Relaxed point defects in NbN (P63/mmc)

Each is one defect in a periodic cell, named by the atoms that it adds and removes. Nearby atoms may have rearranged, and its site needn't be the most stable one. Unless it was free, the lattice is the bulk crystal's, which may come from another functional.

Pt in place of one Nb atom (N32Nb31Pt), relaxed in r2SCAN:
64
Lattice="7.4244 2.5719 -5.5804 -1.4849 7.7156 -5.5804 -1.4849 7.7156 5.5804" pbc="T T T"
N 5.946 10.105 -8.341
Nb 5.944 8.538 -6.951
Nb 2.97 8.582 -6.984
Nb 4.468 11.151 -6.992
N 2.965 5.155 -5.574
N 5.859 5.195 -5.645
N 1.483 7.721 -5.58
N 4.446 7.721 -5.574
N 2.987 10.293 -5.581
N 4.46 12.86 -5.582
Nb 1.489 4.287 -4.186
Nb 4.469 4.318 -4.201
Nb 5.923 6.837 -4.201
Nb -0.024 6.851 -4.205
Nb 2.964 6.866 -4.188
Nb 4.46 9.433 -4.186
Nb 1.483 9.461 -4.205
Nb 0.022 11.982 -4.206
Nb 2.979 12.008 -4.185
Nb 1.483 14.579 -4.187
Nb 4.458 14.57 -4.185
Nb 3.002 17.143 -4.206
Pt -1.476 9.43 -3.802
N 1.492 2.569 -2.79
N 4.487 2.585 -2.812
N 0.008 5.131 -2.791
N 2.961 5.156 -2.802
N 5.785 5.237 -2.753
N 1.467 7.731 -2.81
N 4.443 7.724 -2.802
N 2.989 10.294 -2.791
N 0.165 10.38 -2.76
N 1.48 12.867 -2.804
N 4.466 12.857 -2.79
N 2.964 15.438 -2.804
Nb 1.491 0.858 -1.371
Nb 0.01 3.424 -1.369
Nb 2.996 3.441 -1.42
Nb 1.477 6.01 -1.399
Nb 4.422 6.024 -1.373
Nb 0 8.578 -1.409
Nb 2.962 8.582 -1.399
Nb 5.946 8.551 -1.42
Nb -1.479 11.137 -1.411
Nb 4.468 11.145 -1.369
Nb 1.521 11.165 -1.37
Nb -0.004 13.718 -1.403
Nb 2.957 13.729 -1.413
N 1.583 2.625 -0.069
N 5.947 10.183 -0.069
N 0.009 5.131 0.008
N 2.961 5.152 0.006
N -1.477 7.716 -0.002
N 1.479 7.723 0
N 4.447 7.725 0.006
N 0.008 10.287 -0.002
N 2.989 10.293 0.008
N -1.477 12.849 -0.001
Nb 0.004 6.856 1.396
Nb -1.479 9.431 1.394
Nb 1.493 9.435 1.396
N 0.009 5.116 2.768
N -1.475 7.717 2.79
N 1.481 7.722 2.793
